Relaxed surfaces of RhPt5Ge2 (Cm)

Miller indices refer to the conventional cell with roughly a = 7.8 Å, b = 7.9 Å, c = 5.5 Å, beta = 134.1°. A slab's termination, or an adsorbate's site, needn't be the most stable one. Unless it was free, the lattice is the bulk crystal's, which may come from another functional.

A (110) slab (4 Ge, 10 Pt and 2 Rh atoms), relaxed in r2SCAN with the first 8 atoms held:
16
Lattice="5.4662 0 0 2.7136 4.8364 0 0 0 21.699" pbc="T T F"
Rh 2.715 4.835 9.527
Ge 5.125 4.758 9.635
Pt 3.685 2.218 9.656
Pt 6.427 2.652 9.966
Pt 3.713 0.309 11.733
Pt 0.971 0.745 12.039
Ge 2.187 3.001 12.116
Pt 4.626 2.962 12.17
Pt 3.624 3.476 7.273
Ge 4.8 1.34 7.388
Pt 6.327 4.029 7.516
Pt 1.777 1.354 7.611
Rh 2.86 1.631 14.053
Pt 6.483 3.788 14.202
Ge 5.292 1.624 14.396
Pt 3.728 4.336 14.424

A (110) slab (4 Ge, 10 Pt and 2 Rh atoms), relaxed in r2SCAN with the first 8 atoms held:
16
Lattice="5.4662 0 0 2.7136 4.8364 0 0 0 21.699" pbc="T T F"
Pt 3.624 3.476 6.023
Ge 4.8 1.34 6.138
Pt 6.327 4.029 6.266
Pt 1.777 1.354 6.361
Rh 2.715 4.835 8.277
Pt 3.685 2.218 8.406
Ge 5.125 4.758 8.385
Pt 6.427 2.652 8.716
Pt 3.792 0.343 10.453
Pt 1.059 0.742 10.725
Ge 2.244 3.022 10.833
Pt 4.688 2.927 10.945
Rh 2.896 1.656 12.783
Pt 6.533 3.824 12.92
Pt 3.769 4.383 13.141
Ge 5.33 1.661 13.155

A (110) slab with H2O added as an adsorbate (12 Ge, 2 H, 1 O, 30 Pt and 6 Rh atoms), relaxed in r2SCAN with the first 24 atoms held:
51
Lattice="8.1798 4.8364 0 -8.2189 4.8364 0 0 0 21.699" pbc="T T F"
Pt -1.843 3.476 6.023
Pt 3.624 3.476 6.023
Pt 0.871 8.313 6.023
Ge -0.666 1.34 6.138
Ge -3.419 6.176 6.138
Ge 2.047 6.176 6.138
Pt -4.605 4.029 6.266
Pt 0.861 4.029 6.266
Pt 6.327 4.029 6.266
Pt 1.777 1.354 6.361
Pt -0.975 6.191 6.361
Pt 4.491 6.191 6.361
Rh -8.217 4.835 8.277
Rh -2.751 4.835 8.277
Rh 2.715 4.835 8.277
Pt -1.781 2.218 8.406
Pt 3.685 2.218 8.406
Ge -5.808 4.758 8.385
Ge -0.342 4.758 8.385
Ge 5.125 4.758 8.385
Pt 0.932 7.054 8.406
Pt -4.506 2.652 8.716
Pt 0.961 2.652 8.716
Pt -1.792 7.488 8.716
Pt 1.046 5.151 10.448
Pt 6.492 5.169 10.448
Pt -4.457 5.196 10.479
Pt 1.049 0.736 10.731
Pt 3.764 5.574 10.714
Ge -3.232 3.037 10.819
Pt -1.705 5.573 10.751
Ge -0.516 7.853 10.827
Pt -0.79 2.91 10.931
Pt 4.656 2.935 10.932
Ge 2.216 2.971 10.898
Pt 1.923 7.755 10.945
Rh -2.631 1.642 12.775
Rh 0.126 6.471 12.772
Pt -4.405 3.801 12.919
Pt 1.047 3.78 12.937
Rh -5.182 6.467 12.912
Pt -1.681 8.68 12.928
Ge -0.219 1.629 13.137
Pt -7.183 4.378 13.147
Pt 3.767 4.376 13.132
Ge -2.737 6.465 13.103
Ge 2.561 6.484 13.15
Pt -1.681 4.292 13.16
O 2.74 1.63 15.138
H 2.177 2.415 15.223
H -6.083 5.707 15.19

A (110) slab with H2O added as an adsorbate (12 Ge, 2 H, 1 O, 30 Pt and 6 Rh atoms), relaxed in r2SCAN with the first 24 atoms held:
51
Lattice="8.1798 4.8364 0 -8.2189 4.8364 0 0 0 21.699" pbc="T T F"
Pt -7.205 4.336 6.025
Pt -1.738 4.336 6.025
Pt 3.728 4.336 6.025
Ge -0.174 1.624 6.053
Ge -2.927 6.46 6.053
Ge 2.54 6.46 6.053
Pt -4.449 3.788 6.247
Pt 1.017 3.788 6.247
Pt -1.736 8.624 6.247
Rh -2.606 1.631 6.396
Rh -5.359 6.467 6.396
Rh 0.107 6.467 6.396
Ge -3.279 3.001 8.333
Pt -0.84 2.962 8.279
Ge 2.187 3.001 8.333
Pt 4.626 2.962 8.279
Ge -0.565 7.837 8.333
Pt 1.874 7.799 8.279
Pt 0.971 0.745 8.41
Pt -1.781 5.581 8.41
Pt 3.685 5.581 8.41
Pt -4.506 5.145 8.716
Pt 0.961 5.145 8.716
Pt 6.427 5.145 8.716
Pt 0.91 2.644 10.433
Pt -1.853 7.473 10.438
Pt 3.61 7.469 10.427
Pt -1.831 2.202 10.763
Pt 3.658 2.215 10.819
Ge -5.854 4.781 10.789
Ge -0.389 4.775 10.799
Ge 5.077 4.777 10.812
Pt 0.881 7.033 10.763
Rh -2.788 4.845 10.927
Rh 8.14 4.85 10.934
Rh 2.68 4.839 10.961
Pt 1.696 1.34 12.806
Pt -0.991 6.195 12.829
Pt 4.447 6.217 12.814
Pt -4.675 3.995 12.901
Pt 0.811 4.008 12.909
Pt 6.291 4.016 12.906
Ge 1.984 6.175 13.029
Ge -0.741 1.339 13.067
Ge -3.417 6.075 13.072
Pt 3.596 3.344 13.208
Pt -1.89 3.478 13.172
Pt 0.822 8.308 13.165
H 4.087 4.809 15.335
O 3.645 3.95 15.42
H 2.72 4.152 15.612

A (110) slab with H2O added as an adsorbate (12 Ge, 2 H, 1 O, 30 Pt and 6 Rh atoms), relaxed in r2SCAN with the first 24 atoms held:
51
Lattice="8.1798 4.8364 0 -8.2189 4.8364 0 0 0 21.699" pbc="T T F"
Pt -1.843 3.476 6.023
Pt 3.624 3.476 6.023
Pt 0.871 8.313 6.023
Ge -0.666 1.34 6.138
Ge -3.419 6.176 6.138
Ge 2.047 6.176 6.138
Pt -4.605 4.029 6.266
Pt 0.861 4.029 6.266
Pt 6.327 4.029 6.266
Pt 1.777 1.354 6.361
Pt -0.975 6.191 6.361
Pt 4.491 6.191 6.361
Rh -8.217 4.835 8.277
Rh -2.751 4.835 8.277
Rh 2.715 4.835 8.277
Pt -1.781 2.218 8.406
Pt 3.685 2.218 8.406
Ge -5.808 4.758 8.385
Ge -0.342 4.758 8.385
Ge 5.125 4.758 8.385
Pt 0.932 7.054 8.406
Pt -4.506 2.652 8.716
Pt 0.961 2.652 8.716
Pt -1.792 7.488 8.716
Pt -4.433 5.198 10.446
Pt 1.026 5.186 10.456
Pt 6.49 5.181 10.454
Pt 1.05 0.744 10.732
Pt -1.71 5.596 10.743
Ge -3.219 3.04 10.809
Ge 2.243 3.035 10.835
Pt 3.74 5.586 10.786
Ge -0.505 7.876 10.82
Pt -0.773 2.936 10.925
Pt 1.938 7.775 10.929
Pt 4.68 2.971 10.959
Rh -2.54 1.685 12.756
Rh -5.326 6.479 12.762
Rh 0.107 6.503 12.778
Pt 1.055 3.827 12.919
Pt -4.378 3.857 12.91
Pt -1.689 8.672 12.922
Ge -0.11 1.653 13.149
Ge -2.862 6.469 13.087
Pt -7.158 4.364 13.158
Pt -1.677 4.353 13.151
Pt 3.758 4.515 13.19
Ge 2.517 6.606 13.168
H 3.027 3.186 15.356
O 3.677 3.904 15.406
H 4.529 3.472 15.556

A (110) slab with NH3 added as an adsorbate (12 Ge, 3 H, 1 N, 30 Pt and 6 Rh atoms), relaxed in r2SCAN with the first 24 atoms held:
52
Lattice="8.1798 4.8364 0 -8.2189 4.8364 0 0 0 21.699" pbc="T T F"
Pt -7.205 4.336 6.025
Pt -1.738 4.336 6.025
Pt 3.728 4.336 6.025
Ge -0.174 1.624 6.053
Ge -2.927 6.46 6.053
Ge 2.54 6.46 6.053
Pt -4.449 3.788 6.247
Pt 1.017 3.788 6.247
Pt -1.736 8.624 6.247
Rh -2.606 1.631 6.396
Rh -5.359 6.467 6.396
Rh 0.107 6.467 6.396
Ge -3.279 3.001 8.333
Pt -0.84 2.962 8.279
Ge 2.187 3.001 8.333
Pt 4.626 2.962 8.279
Ge -0.565 7.837 8.333
Pt 1.874 7.799 8.279
Pt 0.971 0.745 8.41
Pt -1.781 5.581 8.41
Pt 3.685 5.581 8.41
Pt -4.506 5.145 8.716
Pt 0.961 5.145 8.716
Pt 6.427 5.145 8.716
Pt 0.914 2.656 10.432
Pt -1.85 7.482 10.439
Pt 3.607 7.48 10.426
Pt -1.831 2.208 10.762
Pt 3.666 2.238 10.84
Ge -5.85 4.797 10.791
Ge -0.38 4.791 10.807
Ge 5.074 4.777 10.815
Pt 0.882 7.046 10.763
Rh -0.036 0.025 10.936
Rh -2.778 4.85 10.916
Rh 2.678 4.849 10.965
Pt 1.706 1.363 12.806
Pt -0.988 6.215 12.839
Pt 4.45 6.239 12.801
Pt -4.667 4.014 12.904
Pt 0.809 4.027 12.916
Pt 6.306 4.041 12.912
Ge -3.417 6.1 13.036
Ge 1.988 6.194 13.029
Ge -0.73 1.364 13.066
Pt -1.886 3.498 13.173
Pt 0.835 8.327 13.169
Pt 3.599 3.377 13.252
N 3.622 3.859 15.346
H 4.16 4.708 15.484
H 2.669 4.016 15.659
H 4.032 3.114 15.896

A (110) slab with NH3 added as an adsorbate (12 Ge, 3 H, 1 N, 30 Pt and 6 Rh atoms), relaxed in r2SCAN with the first 24 atoms held:
52
Lattice="8.1798 4.8364 0 -8.2189 4.8364 0 0 0 21.699" pbc="T T F"
Pt -1.843 3.476 6.023
Pt 3.624 3.476 6.023
Pt 0.871 8.313 6.023
Ge -0.666 1.34 6.138
Ge -3.419 6.176 6.138
Ge 2.047 6.176 6.138
Pt -4.605 4.029 6.266
Pt 0.861 4.029 6.266
Pt 6.327 4.029 6.266
Pt 1.777 1.354 6.361
Pt -0.975 6.191 6.361
Pt 4.491 6.191 6.361
Rh -8.217 4.835 8.277
Rh -2.751 4.835 8.277
Rh 2.715 4.835 8.277
Pt -1.781 2.218 8.406
Pt 3.685 2.218 8.406
Ge -5.808 4.758 8.385
Ge -0.342 4.758 8.385
Ge 5.125 4.758 8.385
Pt 0.932 7.054 8.406
Pt -4.506 2.652 8.716
Pt 0.961 2.652 8.716
Pt -1.792 7.488 8.716
Pt 1.042 5.153 10.448
Pt 6.489 5.172 10.448
Pt -4.471 5.197 10.485
Pt 1.042 0.749 10.741
Pt 3.763 5.576 10.712
Ge -3.239 3.045 10.822
Pt -1.713 5.576 10.752
Ge -0.515 7.859 10.826
Pt -0.799 2.918 10.927
Pt 4.641 2.936 10.929
Ge 2.211 2.972 10.904
Pt 1.923 7.762 10.946
Rh -2.636 1.639 12.772
Rh 0.116 6.471 12.769
Pt -4.41 3.795 12.933
Pt 1.04 3.783 12.933
Pt -1.687 8.684 12.929
Rh -5.178 6.458 12.972
Ge -0.222 1.627 13.128
Pt -7.189 4.371 13.146
Pt 3.762 4.373 13.135
Ge -2.725 6.458 13.069
Ge 2.554 6.479 13.147
Pt -1.688 4.278 13.167
N -5.427 6.485 15.095
H 2.029 2.282 15.311
H -5.674 5.549 15.399
H -4.599 6.795 15.59

A (110) slab with NH3 added as an adsorbate (12 Ge, 3 H, 1 N, 30 Pt and 6 Rh atoms), relaxed in r2SCAN with the first 24 atoms held:
52
Lattice="8.1798 4.8364 0 -8.2189 4.8364 0 0 0 21.699" pbc="T T F"
Pt -1.843 3.476 6.023
Pt 3.624 3.476 6.023
Pt 0.871 8.313 6.023
Ge -0.666 1.34 6.138
Ge -3.419 6.176 6.138
Ge 2.047 6.176 6.138
Pt -4.605 4.029 6.266
Pt 0.861 4.029 6.266
Pt 6.327 4.029 6.266
Pt 1.777 1.354 6.361
Pt -0.975 6.191 6.361
Pt 4.491 6.191 6.361
Rh -8.217 4.835 8.277
Rh -2.751 4.835 8.277
Rh 2.715 4.835 8.277
Pt -1.781 2.218 8.406
Pt 3.685 2.218 8.406
Ge -5.808 4.758 8.385
Ge -0.342 4.758 8.385
Ge 5.125 4.758 8.385
Pt 0.932 7.054 8.406
Pt -4.506 2.652 8.716
Pt 0.961 2.652 8.716
Pt -1.792 7.488 8.716
Pt 1.035 5.193 10.447
Pt -4.449 5.169 10.453
Pt 6.486 5.178 10.456
Pt -1.703 5.581 10.732
Pt 3.753 5.587 10.745
Pt 1.012 0.734 10.819
Ge -3.227 3.027 10.826
Ge 2.242 3.025 10.809
Ge -0.505 7.872 10.837
Pt -0.788 2.944 10.913
Pt 4.687 2.926 10.926
Pt 1.932 7.806 10.965
Rh -2.598 1.652 12.777
Rh -5.304 6.498 12.757
Rh 0.148 6.465 12.756
Pt -4.39 3.82 12.931
Pt 1.085 3.841 12.91
Pt -1.711 8.64 12.92
Ge -0.176 1.734 13.109
Ge -2.875 6.468 13.148
Ge 2.613 6.453 13.082
Pt 3.784 4.334 13.155
Pt -1.687 4.355 13.158
Pt -7.166 4.463 13.242
N 0.975 8.78 15.328
H 0.286 8.05 15.481
H 1.89 8.435 15.6
H -7.439 4.744 15.903
